Relaxed structures from a DFT study of gaseous ZrCpBr3; name: tribromo(cyclopentadienyl)zirconium

They can include metastable forms and fragments. An ion may have rearranged or come apart. Learned potentials proposed many of the starting structures.

The neutral form of ZrCpBr3 (3 Br, 5 C, 5 H and 1 Zr atoms, singlet), relaxed in ωB97X-D3(BJ):
14
pbc="F F F"
Zr -0.053 1.23 -0.482
C 0.994 -1.009 -0.387
C 1.024 -0.495 0.931
C -0.317 -0.364 1.382
C -1.174 -0.818 0.347
C -0.366 -1.203 -0.751
H 1.858 -1.194 -1.025
H 1.915 -0.213 1.491
H -0.631 0.037 2.346
H -2.262 -0.833 0.378
H -0.722 -1.563 -1.717
Br 0.874 1.402 -2.789
Br -2.366 2.152 -0.617
Br 1.225 2.871 0.892

The cation of ZrCpBr3 (3 Br, 5 C, 5 H and 1 Zr atoms, charge +1, doublet), relaxed in ωB97X-D3(BJ):
14
pbc="F F F"
Zr 0.051 1.351 -0.541
C 0.934 -1.033 -0.428
C 1.004 -0.488 0.935
C -0.294 -0.286 1.391
C -1.193 -0.753 0.361
C -0.404 -1.153 -0.781
H 1.794 -1.303 -1.044
H 1.924 -0.293 1.489
H -0.589 0.103 2.366
H -2.269 -0.894 0.473
H -0.799 -1.529 -1.726
Br 1.037 1.507 -2.764
Br -2.369 1.801 -0.628
Br 1.173 2.969 0.896

The anion of ZrCpBr3 (3 Br, 5 C, 5 H and 1 Zr atoms, charge -1, doublet), relaxed in ωB97X-D3(BJ):
14
pbc="F F F"
Zr -0.183 1.113 0.601
C -0.931 -0.386 -1.088
C -0.926 -1.155 0.117
C 0.431 -1.346 0.507
C 1.258 -0.693 -0.423
C 0.429 -0.084 -1.412
H -1.812 -0.079 -1.652
H -1.8 -1.527 0.652
H 0.762 -1.84 1.42
H 2.341 -0.592 -0.356
H 0.778 0.51 -2.256
Br -0.202 0.705 3.19
Br -2.124 2.791 0.226
Br 1.979 2.583 0.475
